Relaxed crystal structures

Fe3ScO6 (Ia-3), relaxed in r2SCAN+U:
{"group": "Ia-3", "cell": {"a": 9.528}, "sites": [["Sc", "8b", 0.25, 0.25, 0.25], ["Fe", "24d", 0.4679, 0, 0.25], ["O", "48e", 0.3966, 0.152, 0.3818]]}

Fe3AlO6 (Ia-3), relaxed in r2SCAN+U:
{"group": "Ia-3", "cell": {"a": 9.292}, "sites": [["Al", "8b", 0.25, 0.25, 0.25], ["Fe", "24d", 0.4621, 0, 0.25], ["O", "48e", 0.3862, 0.1627, 0.3804]]}
